Relaxed point defects in BaTe2Ca (P-3m1)

Each is one defect in a periodic cell, named by the atoms that it adds and removes. Nearby atoms may have rearranged, and its site needn't be the most stable one. Unless it was free, the lattice is the bulk crystal's, which may come from another functional.

Ca in place of one Te atom (Ba21Ca22Te41, charge +3, atomic moments summing to 0.2 μB), loosely relaxed in r2SCAN+rVV10:
84
Lattice="9.4316 8.168 0 -2.3579 12.252 0 0 0 23.2616" pbc="T T T"
Te 0.002 2.712 2.116
Te 2.36 6.807 2.068
Te 7.085 6.814 2.115
Te -0.01 10.897 2.115
Te 4.724 10.89 2.1
Te 2.36 14.971 2.093
Te 7.076 14.981 2.095
Ba 0.021 5.455 4.145
Ba 4.704 5.455 4.145
Ba 2.356 9.513 4.147
Ba 7.061 9.541 4.156
Ba 0.024 13.623 4.153
Ba 4.72 13.616 4.161
Ba 7.073 17.677 4.155
Te 2.373 12.229 6.344
Te 7.102 12.28 6.34
Te 4.688 16.342 6.343
Te 2.356 4.086 6.355
Te 0.002 8.169 6.357
Te 4.713 8.16 6.354
Ca -2.356 12.247 7.941
Ca 2.357 6.808 8.095
Ca 4.785 10.908 8.055
Ca 2.34 14.913 8.062
Ca 7.031 15.023 8.063
Ca 0.002 3.365 8.21
Ca 6.515 6.484 8.212
Ca 0.561 10.568 8.211
Te 7.232 9.443 9.649
Te -0.149 13.511 9.648
Te 7.067 17.87 9.653
Te 4.72 13.617 9.835
Te 4.511 5.29 9.993
Te -0.032 5.696 9.994
Te 2.603 9.439 9.989
Ca 2.439 12.238 11.688
Ca 7.047 12.326 11.689
Ca 4.663 16.275 11.689
Ca 2.257 4.091 11.782
Ca 4.761 8.079 11.781
Ca 0.057 8.25 11.78
Ca 7.073 20.415 11.763
Te 4.769 10.87 13.348
Te 2.314 14.939 13.347
Te 7.066 15.029 13.346
Te -0.058 2.718 13.357
Te 2.359 6.806 13.428
Te 7.101 6.756 13.359
Te 0.031 10.937 13.356
Ca 4.713 5.42 15.189
Ca -0.02 5.457 15.189
Ca 2.38 9.538 15.189
Ca 7.069 9.521 15.189
Ca -0.004 13.618 15.187
Ca 4.716 13.612 15.168
Ca 7.081 17.695 15.188
Te 2.346 4.081 16.841
Te 0.006 8.178 16.841
Te 4.722 8.156 16.842
Te -2.357 12.249 16.841
Te 2.365 12.253 16.838
Te 7.067 12.256 16.839
Te 4.715 16.327 16.839
Ba -0.004 2.722 18.983
Ba 2.359 6.806 18.985
Ba 7.076 6.801 18.983
Ba 0.006 10.894 18.984
Ba 4.718 10.887 18.984
Ba 2.356 14.973 18.984
Ba 7.075 14.977 18.984
Te -0.002 5.446 21.095
Te 4.718 5.443 21.094
Te 2.362 9.531 21.096
Te 7.076 9.526 21.093
Te -0.002 13.615 21.092
Te 4.718 13.613 21.103
Te 7.078 17.701 21.092
Ba 2.357 4.083 23.186
Ba 0.004 8.175 23.186
Ba 4.721 8.165 23.186
Ba 2.352 12.249 23.188
Ba 7.08 12.247 23.188
Ba -2.356 12.252 23.192
Ba 4.721 16.345 23.186
